Relaxed structures from a DFT study of an adlayer of NH3 on Si-terminated PtSi(011) (axes b < a < c)

They can include metastable forms and reference structures, such as a clean host or a free molecule. Learned potentials proposed many of the starting structures, and made any amorphous part.

A slab (H3NPt48Si48), relaxed in rev-vdW-DF2 with the first 48 atoms held:
100
Lattice="13.2958 0 0 -5.9615 11.8844 0 0 0 25" pbc="T T F"
Si 6.135 1.099 6
Si 12.101 1.52 6
Si 1.321 4.07 6
Si 7.286 4.491 6
Si -3.494 7.041 6
Si 2.472 7.462 6
Si 4.988 10.012 6
Si -2.342 10.433 6
Pt 3.877 0.831 6.859
Pt 8.06 2.352 6.859
Pt -0.938 3.802 6.859
Pt 3.245 5.323 6.859
Pt 7.544 6.773 6.859
Pt -1.569 8.294 6.859
Pt 2.729 9.744 6.859
Pt 6.912 11.265 6.859
Pt 10.164 0.376 7.21
Pt 1.167 1.826 7.21
Pt 5.35 3.347 7.21
Pt 9.648 4.797 7.21
Pt 0.535 6.318 7.21
Pt 4.834 7.768 7.21
Pt -4.279 9.289 7.21
Pt 0.019 10.739 7.21
Si 7.906 0.108 8.069
Si 10.422 2.658 8.069
Si 3.091 3.079 8.069
Si 5.607 5.629 8.069
Si -1.723 6.051 8.069
Si 0.793 8.601 8.069
Si 6.758 9.022 8.069
Si -4.021 11.572 8.069
Si 4.608 0.151 9.099
Si 7.124 2.701 9.099
Si -0.206 3.122 9.099
Si 2.31 5.672 9.099
Si 8.275 6.093 9.099
Si -2.505 8.643 9.099
Si 3.461 9.065 9.099
Si 5.977 11.615 9.099
Pt 0.567 0.984 9.958
Pt 4.866 2.433 9.958
Pt 9.049 3.955 9.958
Pt 0.051 5.405 9.958
Pt 4.234 6.926 9.958
Pt 8.533 8.376 9.958
Pt -0.58 9.897 9.958
Pt 3.719 11.347 9.958
Pt 6.957 0.466 10.265
Pt 11.179 1.97 10.264
Pt 2.127 3.45 10.275
Pt 6.363 4.938 10.266
Pt -2.672 6.414 10.267
Pt 1.549 7.91 10.265
Pt 5.807 9.387 10.266
Pt -3.267 10.877 10.261
Si 2.832 1.296 11.082
Si 8.95 1.636 11.131
Si -1.967 4.268 11.124
Si 4.114 4.64 11.101
Si 6.513 7.244 11.125
Si -0.679 7.577 11.12
Si 1.702 10.21 11.125
Si 7.796 10.554 11.123
Si -0.417 1.214 12.3
Si 5.58 1.616 12.259
Si 8.063 4.19 12.283
Si 0.729 4.611 12.284
Si 3.244 7.183 12.289
Si 9.205 7.578 12.291
Si -1.562 10.12 12.281
Si 4.393 10.562 12.294
Pt 10.549 0.987 13.048
Pt 5.724 3.944 13.031
Pt 10.04 5.394 13.045
Pt 5.224 8.376 13.05
Pt -3.889 9.885 13.034
Pt 1.544 2.423 13.107
Pt 0.92 6.918 13.05
Pt 0.396 11.339 13.075
Pt 3.568 0.418 13.169
Pt 7.848 1.901 13.227
Pt -1.216 3.397 13.205
Pt 3.03 4.907 13.218
Pt 7.245 6.353 13.2
Pt -1.783 7.834 13.2
Pt 2.431 9.345 13.207
Pt 6.701 10.808 13.207
Si 3.823 2.724 13.929
Si 1.299 0.144 14.191
Si 9.797 3.147 14.168
Si -0.985 5.687 14.178
Si 4.97 6.133 14.184
Si 7.498 8.653 14.172
Si 0.154 9.069 14.178
Si 2.687 11.63 14.184
N 4.251 2.496 15.813
H 5.121 1.949 15.89
H 3.501 1.989 16.304
H 4.398 3.412 16.26

A slab (H3NPt48Si48), relaxed in rev-vdW-DF2 with the first 48 atoms held:
100
Lattice="13.2958 0 0 -5.9615 11.8844 0 0 0 25" pbc="T T F"
Si 6.135 1.099 6
Si 12.101 1.52 6
Si 1.321 4.07 6
Si 7.286 4.491 6
Si -3.494 7.041 6
Si 2.472 7.462 6
Si 4.988 10.012 6
Si -2.342 10.433 6
Pt 3.877 0.831 6.859
Pt 8.06 2.352 6.859
Pt -0.938 3.802 6.859
Pt 3.245 5.323 6.859
Pt 7.544 6.773 6.859
Pt -1.569 8.294 6.859
Pt 2.729 9.744 6.859
Pt 6.912 11.265 6.859
Pt 10.164 0.376 7.21
Pt 1.167 1.826 7.21
Pt 5.35 3.347 7.21
Pt 9.648 4.797 7.21
Pt 0.535 6.318 7.21
Pt 4.834 7.768 7.21
Pt -4.279 9.289 7.21
Pt 0.019 10.739 7.21
Si 7.906 0.108 8.069
Si 10.422 2.658 8.069
Si 3.091 3.079 8.069
Si 5.607 5.629 8.069
Si -1.723 6.051 8.069
Si 0.793 8.601 8.069
Si 6.758 9.022 8.069
Si -4.021 11.572 8.069
Si 4.608 0.151 9.099
Si 7.124 2.701 9.099
Si -0.206 3.122 9.099
Si 2.31 5.672 9.099
Si 8.275 6.093 9.099
Si -2.505 8.643 9.099
Si 3.461 9.065 9.099
Si 5.977 11.615 9.099
Pt 0.567 0.984 9.958
Pt 4.866 2.433 9.958
Pt 9.049 3.955 9.958
Pt 0.051 5.405 9.958
Pt 4.234 6.926 9.958
Pt 8.533 8.376 9.958
Pt -0.58 9.897 9.958
Pt 3.719 11.347 9.958
Pt 6.953 0.48 10.248
Pt 11.175 1.977 10.268
Pt 2.151 3.424 10.277
Pt 6.363 4.946 10.267
Pt -2.679 6.418 10.265
Pt 1.542 7.915 10.261
Pt 5.802 9.387 10.254
Pt -3.272 10.878 10.251
Si 8.937 1.647 11.12
Si -1.976 4.28 11.124
Si 4.127 4.614 11.113
Si 6.509 7.249 11.12
Si -0.694 7.591 11.125
Si 1.703 10.217 11.11
Si 7.785 10.566 11.103
Si 2.866 1.276 11.184
Si -0.45 1.261 12.272
Si 5.511 1.673 12.307
Si 8.041 4.214 12.291
Si 0.701 4.638 12.284
Si 3.228 7.198 12.274
Si 9.195 7.602 12.29
Si -1.609 10.173 12.279
Si 4.368 10.581 12.285
Pt 10.523 1.008 13.046
Pt 5.708 3.993 13.035
Pt 10.019 5.42 13.048
Pt 0.894 6.952 13.04
Pt 5.209 8.392 13.034
Pt -3.94 9.929 13.012
Pt 0.408 11.361 12.978
Pt 1.526 2.463 13.082
Pt 7.823 1.92 13.198
Pt -1.246 3.427 13.211
Pt 2.993 4.921 13.173
Pt 7.239 6.393 13.206
Pt -1.809 7.878 13.203
Pt 2.434 9.356 13.2
Pt 6.658 10.84 13.175
Pt 3.563 0.484 13.318
Si 7.471 8.69 14.149
Si 0.155 9.11 14.148
Si 1.187 0.227 14.156
Si 3.803 2.856 14.21
Si 9.765 3.16 14.171
Si -1.007 5.727 14.164
Si 4.949 6.147 14.172
Si 2.656 11.65 14.164
N -1.84 11.745 15.515
H -1.764 10.721 15.565
H 5.032 0.26 15.765
H 3.421 0.177 16.194

A slab (H12N4Pt48Si48), relaxed in rev-vdW-DF2 with the first 48 atoms held:
112
Lattice="13.2958 0 0 -5.9615 11.8844 0 0 0 25" pbc="T T F"
Si 6.135 1.099 6
Si 12.101 1.52 6
Si 1.321 4.07 6
Si 7.286 4.491 6
Si -3.494 7.041 6
Si 2.472 7.462 6
Si 4.988 10.012 6
Si -2.342 10.433 6
Pt 3.877 0.831 6.859
Pt 8.06 2.352 6.859
Pt -0.938 3.802 6.859
Pt 3.245 5.323 6.859
Pt 7.544 6.773 6.859
Pt -1.569 8.294 6.859
Pt 2.729 9.744 6.859
Pt 6.912 11.265 6.859
Pt 10.164 0.376 7.21
Pt 1.167 1.826 7.21
Pt 5.35 3.347 7.21
Pt 9.648 4.797 7.21
Pt 0.535 6.318 7.21
Pt 4.834 7.768 7.21
Pt -4.279 9.289 7.21
Pt 0.019 10.739 7.21
Si 7.906 0.108 8.069
Si 10.422 2.658 8.069
Si 3.091 3.079 8.069
Si 5.607 5.629 8.069
Si -1.723 6.051 8.069
Si 0.793 8.601 8.069
Si 6.758 9.022 8.069
Si -4.021 11.572 8.069
Si 4.608 0.151 9.099
Si 7.124 2.701 9.099
Si -0.206 3.122 9.099
Si 2.31 5.672 9.099
Si 8.275 6.093 9.099
Si -2.505 8.643 9.099
Si 3.461 9.065 9.099
Si 5.977 11.615 9.099
Pt 0.567 0.984 9.958
Pt 4.866 2.433 9.958
Pt 9.049 3.955 9.958
Pt 0.051 5.405 9.958
Pt 4.234 6.926 9.958
Pt 8.533 8.376 9.958
Pt -0.58 9.897 9.958
Pt 3.719 11.347 9.958
Pt 11.182 1.956 10.243
Pt 6.367 4.927 10.243
Pt 1.553 7.898 10.243
Pt -3.261 10.869 10.243
Pt 6.952 0.466 10.289
Pt 2.138 3.437 10.289
Pt -2.677 6.408 10.289
Pt 5.805 9.379 10.289
Si 2.84 1.279 11.086
Si 8.937 1.668 11.12
Si -1.974 4.25 11.085
Si 4.122 4.639 11.12
Si 6.508 7.221 11.085
Si -0.692 7.61 11.12
Si 1.693 10.193 11.085
Si 7.79 10.581 11.12
Si -0.362 1.196 12.302
Si 5.593 1.598 12.256
Si 8.119 4.168 12.302
Si 0.778 4.569 12.256
Si 3.305 7.139 12.302
Si 9.26 7.54 12.256
Si -1.509 10.11 12.302
Si 4.445 10.511 12.256
Pt 10.577 0.96 12.982
Pt 5.763 3.931 12.983
Pt 0.948 6.902 12.984
Pt -3.866 9.873 12.983
Pt 1.557 2.42 13.146
Pt 10.039 5.391 13.146
Pt 5.225 8.362 13.146
Pt 0.41 11.333 13.146
Pt 3.577 0.394 13.174
Pt -1.238 3.365 13.174
Pt 7.244 6.336 13.173
Pt 2.43 9.307 13.173
Pt 7.869 1.919 13.273
Pt 3.054 4.891 13.273
Pt -1.76 7.862 13.273
Pt 6.721 10.833 13.273
Si 3.863 2.706 13.906
Si -0.951 5.678 13.906
Si 7.531 8.649 13.906
Si 2.717 11.62 13.906
Si 1.336 0.139 14.279
Si 9.818 3.11 14.279
Si 5.004 6.081 14.279
Si 0.189 9.052 14.279
H 5.367 1.889 15.645
H 0.551 4.858 15.646
H 9.038 7.83 15.641
H 4.224 10.802 15.642
N 4.486 2.423 15.73
N -0.33 5.393 15.73
N 8.157 8.365 15.729
N 3.343 11.336 15.729
H 9.506 0.356 16.18
H 4.686 3.327 16.182
H -0.129 6.297 16.183
H 8.359 9.269 16.18
H 3.813 1.876 16.284
H -1.003 4.847 16.284
H 7.486 7.818 16.284
H 2.672 10.79 16.285

A slab (H12N4Pt48Si48), relaxed in rev-vdW-DF2 with the first 48 atoms held:
112
Lattice="13.2958 0 0 -5.9615 11.8844 0 0 0 25" pbc="T T F"
Si 6.135 1.099 6
Si 12.101 1.52 6
Si 1.321 4.07 6
Si 7.286 4.491 6
Si -3.494 7.041 6
Si 2.472 7.462 6
Si 4.988 10.012 6
Si -2.342 10.433 6
Pt 3.877 0.831 6.859
Pt 8.06 2.352 6.859
Pt -0.938 3.802 6.859
Pt 3.245 5.323 6.859
Pt 7.544 6.773 6.859
Pt -1.569 8.294 6.859
Pt 2.729 9.744 6.859
Pt 6.912 11.265 6.859
Pt 10.164 0.376 7.21
Pt 1.167 1.826 7.21
Pt 5.35 3.347 7.21
Pt 9.648 4.797 7.21
Pt 0.535 6.318 7.21
Pt 4.834 7.768 7.21
Pt -4.279 9.289 7.21
Pt 0.019 10.739 7.21
Si 7.906 0.108 8.069
Si 10.422 2.658 8.069
Si 3.091 3.079 8.069
Si 5.607 5.629 8.069
Si -1.723 6.051 8.069
Si 0.793 8.601 8.069
Si 6.758 9.022 8.069
Si -4.021 11.572 8.069
Si 4.608 0.151 9.099
Si 7.124 2.701 9.099
Si -0.206 3.122 9.099
Si 2.31 5.672 9.099
Si 8.275 6.093 9.099
Si -2.505 8.643 9.099
Si 3.461 9.065 9.099
Si 5.977 11.615 9.099
Pt 0.567 0.984 9.958
Pt 4.866 2.433 9.958
Pt 9.049 3.955 9.958
Pt 0.051 5.405 9.958
Pt 4.234 6.926 9.958
Pt 8.533 8.376 9.958
Pt -0.58 9.897 9.958
Pt 3.719 11.347 9.958
Pt 6.945 0.461 10.258
Pt 11.182 1.962 10.274
Pt 2.128 3.448 10.274
Pt 6.353 4.929 10.258
Pt -2.684 6.403 10.257
Pt 1.554 7.905 10.274
Pt 5.795 9.39 10.273
Pt -3.276 10.871 10.258
Si 2.825 1.295 11.098
Si 8.945 1.62 11.099
Si -1.927 4.265 11.111
Si 4.103 4.646 11.111
Si 6.492 7.237 11.098
Si -0.683 7.562 11.097
Si 1.739 10.207 11.112
Si 7.77 10.588 11.111
Si -0.407 1.238 12.304
Si 5.542 1.626 12.254
Si 8.023 4.197 12.254
Si 0.715 4.648 12.304
Si 3.26 7.18 12.304
Si 9.209 7.568 12.254
Si -1.605 10.139 12.255
Si 4.382 10.59 12.304
Pt 5.725 3.942 13.032
Pt 10.012 5.399 13.029
Pt -3.905 9.884 13.033
Pt 0.383 11.342 13.032
Pt 10.562 0.987 13.094
Pt 1.534 2.456 13.092
Pt 0.934 6.929 13.092
Pt 5.201 8.398 13.091
Pt 3.539 0.41 13.207
Pt 7.835 1.863 13.209
Pt -1.195 3.428 13.233
Pt 3.027 4.926 13.234
Pt 7.207 6.354 13.208
Pt -1.793 7.804 13.205
Pt 2.472 9.371 13.234
Pt 6.693 10.868 13.232
Si 3.803 2.734 13.903
Si 9.795 3.141 13.904
Si 7.469 8.677 13.904
Si 0.166 9.082 13.903
Si 1.292 0.186 14.283
Si -0.988 5.695 14.282
Si 4.96 6.128 14.283
Si 2.68 11.637 14.283
N 4.19 2.581 15.806
N 9.487 3.425 15.806
N 7.84 8.536 15.811
N -0.149 9.356 15.805
H 5.058 2.036 15.914
H 8.603 3.944 15.914
H 8.703 7.988 15.934
H -1.027 9.884 15.911
H 4.324 3.527 16.195
H 10.266 3.985 16.187
H 7.975 9.485 16.192
H 0.633 9.901 16.197
H 3.419 2.099 16.288
H 9.418 2.522 16.295
H 7.06 8.063 16.288
H -0.233 8.449 16.284

A slab (H12N4Pt48Si48), relaxed in rev-vdW-DF2 with the first 48 atoms held:
112
Lattice="13.2958 0 0 -5.9615 11.8844 0 0 0 25" pbc="T T F"
Si 6.135 1.099 6
Si 12.101 1.52 6
Si 1.321 4.07 6
Si 7.286 4.491 6
Si -3.494 7.041 6
Si 2.472 7.462 6
Si 4.988 10.012 6
Si -2.342 10.433 6
Pt 3.877 0.831 6.859
Pt 8.06 2.352 6.859
Pt -0.938 3.802 6.859
Pt 3.245 5.323 6.859
Pt 7.544 6.773 6.859
Pt -1.569 8.294 6.859
Pt 2.729 9.744 6.859
Pt 6.912 11.265 6.859
Pt 10.164 0.376 7.21
Pt 1.167 1.826 7.21
Pt 5.35 3.347 7.21
Pt 9.648 4.797 7.21
Pt 0.535 6.318 7.21
Pt 4.834 7.768 7.21
Pt -4.279 9.289 7.21
Pt 0.019 10.739 7.21
Si 7.906 0.108 8.069
Si 10.422 2.658 8.069
Si 3.091 3.079 8.069
Si 5.607 5.629 8.069
Si -1.723 6.051 8.069
Si 0.793 8.601 8.069
Si 6.758 9.022 8.069
Si -4.021 11.572 8.069
Si 4.608 0.151 9.099
Si 7.124 2.701 9.099
Si -0.206 3.122 9.099
Si 2.31 5.672 9.099
Si 8.275 6.093 9.099
Si -2.505 8.643 9.099
Si 3.461 9.065 9.099
Si 5.977 11.615 9.099
Pt 0.567 0.984 9.958
Pt 4.866 2.433 9.958
Pt 9.049 3.955 9.958
Pt 0.051 5.405 9.958
Pt 4.234 6.926 9.958
Pt 8.533 8.376 9.958
Pt -0.58 9.897 9.958
Pt 3.719 11.347 9.958
Pt 1.555 7.91 10.243
Pt -3.265 10.87 10.247
Pt 6.948 0.455 10.259
Pt 11.188 1.96 10.274
Pt 2.131 3.441 10.289
Pt 6.356 4.929 10.261
Pt -2.678 6.403 10.302
Pt 5.798 9.389 10.279
Si 2.833 1.287 11.078
Si 8.952 1.615 11.077
Si -1.936 4.255 11.073
Si 4.109 4.646 11.13
Si 6.495 7.233 11.108
Si -0.693 7.613 11.117
Si 1.704 10.202 11.136
Si 7.78 10.583 11.102
Si 5.553 1.61 12.245
Si -0.382 1.221 12.304
Si 8.054 4.198 12.264
Si 0.78 4.594 12.257
Si 3.284 7.165 12.307
Si 9.227 7.55 12.259
Si -1.547 10.111 12.288
Si 4.373 10.569 12.308
Pt 5.746 3.932 13.038
Pt 0.938 6.937 12.964
Pt -3.896 9.88 12.985
Pt 10.578 0.972 13.096
Pt 1.55 2.433 13.15
Pt 10.019 5.395 13.149
Pt 5.211 8.387 13.099
Pt 0.389 11.335 13.063
Pt 3.549 0.398 13.163
Pt 7.844 1.85 13.167
Pt -1.197 3.406 13.207
Pt 7.222 6.352 13.226
Pt 2.436 9.342 13.225
Pt 6.696 10.856 13.223
Pt 3.048 4.91 13.289
Pt -1.794 7.854 13.256
Si 3.837 2.709 13.914
Si 9.796 3.106 13.932
Si -0.939 5.71 13.944
Si 7.494 8.679 13.905
Si 0.17 9.092 14.235
Si 1.309 0.147 14.273
Si 4.976 6.124 14.295
Si 2.677 11.615 14.25
H 0.814 5.08 15.519
H 5.181 1.77 15.738
H 8.279 3.832 15.72
N -0.093 5.545 15.714
N 4.332 2.357 15.767
N 9.154 3.285 15.781
H 8.862 8.031 15.846
N 7.981 8.562 15.786
H 8.934 2.344 16.143
H 0.108 6.49 16.078
H 8.136 9.518 16.143
H 3.585 1.829 16.241
H 4.533 3.235 16.266
H 7.251 8.086 16.332
H 9.812 3.768 16.406
H -0.611 4.991 16.406

A slab (H12N4Pt48Si48), relaxed in rev-vdW-DF2 with the first 48 atoms held:
112
Lattice="13.2958 0 0 -5.9615 11.8844 0 0 0 25" pbc="T T F"
Si 6.135 1.099 6
Si 12.101 1.52 6
Si 1.321 4.07 6
Si 7.286 4.491 6
Si -3.494 7.041 6
Si 2.472 7.462 6
Si 4.988 10.012 6
Si -2.342 10.433 6
Pt 3.877 0.831 6.859
Pt 8.06 2.352 6.859
Pt -0.938 3.802 6.859
Pt 3.245 5.323 6.859
Pt 7.544 6.773 6.859
Pt -1.569 8.294 6.859
Pt 2.729 9.744 6.859
Pt 6.912 11.265 6.859
Pt 10.164 0.376 7.21
Pt 1.167 1.826 7.21
Pt 5.35 3.347 7.21
Pt 9.648 4.797 7.21
Pt 0.535 6.318 7.21
Pt 4.834 7.768 7.21
Pt -4.279 9.289 7.21
Pt 0.019 10.739 7.21
Si 7.906 0.108 8.069
Si 10.422 2.658 8.069
Si 3.091 3.079 8.069
Si 5.607 5.629 8.069
Si -1.723 6.051 8.069
Si 0.793 8.601 8.069
Si 6.758 9.022 8.069
Si -4.021 11.572 8.069
Si 4.608 0.151 9.099
Si 7.124 2.701 9.099
Si -0.206 3.122 9.099
Si 2.31 5.672 9.099
Si 8.275 6.093 9.099
Si -2.505 8.643 9.099
Si 3.461 9.065 9.099
Si 5.977 11.615 9.099
Pt 0.567 0.984 9.958
Pt 4.866 2.433 9.958
Pt 9.049 3.955 9.958
Pt 0.051 5.405 9.958
Pt 4.234 6.926 9.958
Pt 8.533 8.376 9.958
Pt -0.58 9.897 9.958
Pt 3.719 11.347 9.958
Pt 11.182 1.956 10.243
Pt 6.368 4.927 10.243
Pt 1.553 7.898 10.242
Pt -3.261 10.87 10.242
Pt 6.952 0.466 10.289
Pt 2.137 3.437 10.289
Pt -2.677 6.408 10.29
Pt 5.805 9.379 10.29
Si 2.84 1.28 11.086
Si 8.938 1.667 11.12
Si -1.974 4.251 11.086
Si 4.123 4.638 11.12
Si 6.508 7.222 11.085
Si -0.691 7.61 11.12
Si 1.693 10.193 11.086
Si 7.79 10.581 11.12
Si -0.361 1.196 12.303
Si 5.593 1.597 12.256
Si 8.12 4.167 12.302
Si 0.779 4.568 12.256
Si 3.306 7.139 12.302
Si 9.261 7.54 12.256
Si -1.509 10.11 12.302
Si 4.447 10.511 12.256
Pt 10.578 0.959 12.983
Pt 5.764 3.93 12.982
Pt 0.95 6.901 12.982
Pt -3.865 9.872 12.982
Pt 1.558 2.42 13.148
Pt 10.04 5.391 13.148
Pt 5.226 8.361 13.147
Pt 0.411 11.333 13.147
Pt 3.577 0.394 13.174
Pt -1.237 3.365 13.174
Pt 7.245 6.336 13.174
Pt 2.431 9.307 13.174
Pt 7.87 1.919 13.273
Pt 3.055 4.89 13.273
Pt -1.759 7.861 13.273
Pt 6.723 10.832 13.273
Si 3.865 2.706 13.907
Si -0.949 5.677 13.907
Si 7.532 8.648 13.908
Si 2.718 11.619 13.907
Si 1.338 0.138 14.279
Si 9.819 3.109 14.279
Si 5.005 6.08 14.279
Si 0.191 9.052 14.278
H 5.376 1.892 15.641
H 0.566 4.859 15.635
H 9.05 7.834 15.635
H 4.229 10.807 15.642
N 4.493 2.423 15.729
N -0.317 5.39 15.728
N 8.166 8.362 15.728
N 3.345 11.337 15.73
H 9.505 0.358 16.181
H 4.693 3.328 16.18
H -0.115 6.294 16.18
H 8.365 9.266 16.181
H 3.824 1.874 16.285
H -0.984 4.84 16.285
H 7.501 7.808 16.285
H 2.677 10.786 16.286

A slab (H18N6Pt48Si48), relaxed in rev-vdW-DF2 with the first 48 atoms held:
120
Lattice="13.2958 0 0 -5.9615 11.8844 0 0 0 25" pbc="T T F"
Si 6.135 1.099 6
Si 12.101 1.52 6
Si 1.321 4.07 6
Si 7.286 4.491 6
Si -3.494 7.041 6
Si 2.472 7.462 6
Si 4.988 10.012 6
Si -2.342 10.433 6
Pt 3.877 0.831 6.859
Pt 8.06 2.352 6.859
Pt -0.938 3.802 6.859
Pt 3.245 5.323 6.859
Pt 7.544 6.773 6.859
Pt -1.569 8.294 6.859
Pt 2.729 9.744 6.859
Pt 6.912 11.265 6.859
Pt 10.164 0.376 7.21
Pt 1.167 1.826 7.21
Pt 5.35 3.347 7.21
Pt 9.648 4.797 7.21
Pt 0.535 6.318 7.21
Pt 4.834 7.768 7.21
Pt -4.279 9.289 7.21
Pt 0.019 10.739 7.21
Si 7.906 0.108 8.069
Si 10.422 2.658 8.069
Si 3.091 3.079 8.069
Si 5.607 5.629 8.069
Si -1.723 6.051 8.069
Si 0.793 8.601 8.069
Si 6.758 9.022 8.069
Si -4.021 11.572 8.069
Si 4.608 0.151 9.099
Si 7.124 2.701 9.099
Si -0.206 3.122 9.099
Si 2.31 5.672 9.099
Si 8.275 6.093 9.099
Si -2.505 8.643 9.099
Si 3.461 9.065 9.099
Si 5.977 11.615 9.099
Pt 0.567 0.984 9.958
Pt 4.866 2.433 9.958
Pt 9.049 3.955 9.958
Pt 0.051 5.405 9.958
Pt 4.234 6.926 9.958
Pt 8.533 8.376 9.958
Pt -0.58 9.897 9.958
Pt 3.719 11.347 9.958
Pt 6.36 4.924 10.241
Pt 1.553 7.896 10.226
Pt 6.939 0.466 10.292
Pt 11.17 1.958 10.312
Pt 2.138 3.437 10.293
Pt -2.674 6.406 10.299
Pt 5.799 9.378 10.297
Pt -3.263 10.871 10.291
Si 2.877 1.283 11.076
Si 8.921 1.656 11.082
Si -1.933 4.259 11.108
Si 4.112 4.648 11.131
Si 6.502 7.223 11.087
Si -0.699 7.619 11.12
Si 1.684 10.194 11.061
Si 7.786 10.567 11.069
Si -0.418 1.234 12.261
Si 5.575 1.612 12.253
Si 8.075 4.199 12.258
Si 0.757 4.594 12.255
Si 3.31 7.136 12.311
Si 9.222 7.583 12.255
Si -1.516 10.114 12.316
Si 4.409 10.553 12.261
Pt 0.938 6.918 12.93
Pt 5.75 3.943 12.97
Pt 1.571 2.442 13.082
Pt 10.035 5.428 13.1
Pt 2.41 9.305 13.13
Pt -3.863 9.883 13.095
Pt 3.613 0.417 13.218
Pt 10.588 0.967 13.171
Pt 7.206 6.341 13.19
Pt 5.195 8.39 13.164
Pt 6.705 10.813 13.216
Pt 0.401 11.34 13.156
Pt 7.859 1.895 13.251
Pt -1.2 3.399 13.294
Pt 3.043 4.903 13.3
Pt -1.779 7.873 13.283
Si 3.876 2.737 13.937
Si 7.496 8.638 13.937
Si 2.686 11.596 13.949
Si 1.318 0.178 13.972
Si 9.794 3.164 13.991
Si -0.931 5.723 13.961
Si 4.986 6.11 14.35
Si 0.188 9.06 14.299
H -0.263 1.355 15.417
H 5.562 2.034 15.543
H 8.252 4.288 15.509
H 9.026 7.642 15.546
H 0.841 5.231 15.574
H 4.04 10.384 15.581
N 0.533 0.75 15.713
N 4.667 2.527 15.725
N -0.08 5.678 15.74
N 8.155 8.175 15.732
N 3.21 10.984 15.742
N 9.076 3.705 15.762
H 0.09 6.657 16.032
H 4.874 3.465 16.106
H 2.456 10.389 16.123
H 7.479 7.559 16.208
H 1.171 1.319 16.286
H 8.75 2.904 16.321
H 9.73 4.289 16.304
H 8.391 8.99 16.313
H -5.806 11.846 16.257
H 4.111 1.974 16.389
H 3.454 11.736 16.4
H -0.587 5.162 16.47

A slab (H18N6Pt48Si48), relaxed in rev-vdW-DF2 with the first 48 atoms held:
120
Lattice="13.2958 0 0 -5.9615 11.8844 0 0 0 25" pbc="T T F"
Si 6.135 1.099 6
Si 12.101 1.52 6
Si 1.321 4.07 6
Si 7.286 4.491 6
Si -3.494 7.041 6
Si 2.472 7.462 6
Si 4.988 10.012 6
Si -2.342 10.433 6
Pt 3.877 0.831 6.859
Pt 8.06 2.352 6.859
Pt -0.938 3.802 6.859
Pt 3.245 5.323 6.859
Pt 7.544 6.773 6.859
Pt -1.569 8.294 6.859
Pt 2.729 9.744 6.859
Pt 6.912 11.265 6.859
Pt 10.164 0.376 7.21
Pt 1.167 1.826 7.21
Pt 5.35 3.347 7.21
Pt 9.648 4.797 7.21
Pt 0.535 6.318 7.21
Pt 4.834 7.768 7.21
Pt -4.279 9.289 7.21
Pt 0.019 10.739 7.21
Si 7.906 0.108 8.069
Si 10.422 2.658 8.069
Si 3.091 3.079 8.069
Si 5.607 5.629 8.069
Si -1.723 6.051 8.069
Si 0.793 8.601 8.069
Si 6.758 9.022 8.069
Si -4.021 11.572 8.069
Si 4.608 0.151 9.099
Si 7.124 2.701 9.099
Si -0.206 3.122 9.099
Si 2.31 5.672 9.099
Si 8.275 6.093 9.099
Si -2.505 8.643 9.099
Si 3.461 9.065 9.099
Si 5.977 11.615 9.099
Pt 0.567 0.984 9.958
Pt 4.866 2.433 9.958
Pt 9.049 3.955 9.958
Pt 0.051 5.405 9.958
Pt 4.234 6.926 9.958
Pt 8.533 8.376 9.958
Pt -0.58 9.897 9.958
Pt 3.719 11.347 9.958
Pt 1.546 7.895 10.241
Pt -3.262 10.867 10.226
Pt 6.946 0.465 10.297
Pt 11.18 1.957 10.291
Pt 2.124 3.437 10.292
Pt 6.356 4.93 10.312
Pt -2.676 6.408 10.293
Pt 5.807 9.377 10.299
Si 2.831 1.281 11.061
Si 8.933 1.653 11.07
Si -1.937 4.255 11.076
Si 4.106 4.627 11.082
Si 6.548 7.23 11.108
Si -0.702 7.619 11.131
Si 1.688 10.194 11.087
Si 7.782 10.59 11.12
Si -0.368 1.2 12.316
Si 5.557 1.64 12.261
Si 8.064 4.205 12.261
Si 0.761 4.582 12.253
Si 3.261 7.169 12.258
Si 9.239 7.565 12.255
Si -1.505 10.107 12.31
Si 4.408 10.554 12.256
Pt -3.876 9.889 12.93
Pt 0.936 6.914 12.97
Pt 3.557 0.392 13.13
Pt 10.58 0.969 13.096
Pt 10.053 5.413 13.081
Pt 5.221 8.399 13.099
Pt 7.853 1.9 13.217
Pt 1.549 2.426 13.156
Pt -1.201 3.388 13.218
Pt 5.775 3.938 13.171
Pt 2.391 9.312 13.19
Pt 0.381 11.361 13.163
Pt 3.045 4.866 13.252
Pt 7.282 6.37 13.294
Pt -1.772 7.874 13.3
Pt 6.703 10.844 13.283
Si 3.834 2.682 13.949
Si -0.939 5.708 13.936
Si 2.682 11.608 13.936
Si 9.8 3.15 13.973
Si 4.981 6.135 13.991
Si 7.551 8.694 13.962
Si 1.336 0.146 14.298
Si 0.172 9.081 14.35
H 8.207 4.313 15.416
H 0.751 5.01 15.541
H 3.438 7.251 15.514
H 5.193 1.468 15.574
H -3.972 8.206 15.575
H 4.206 10.615 15.553
N 4.364 2.068 15.74
N 9.017 3.728 15.712
N -0.147 5.496 15.725
N 8.402 8.652 15.741
N 3.333 11.145 15.734
N 4.267 6.676 15.764
H -4.725 9.632 16.031
H 3.612 1.473 16.123
H 0.053 6.434 16.111
H 2.656 10.526 16.204
H 9.524 0.076 16.318
H 8.661 2.943 16.275
H 9.65 4.319 16.268
H 3.952 5.875 16.329
H 4.921 7.266 16.299
H 4.612 2.819 16.398
H -0.7 4.935 16.385
H 7.897 8.136 16.471
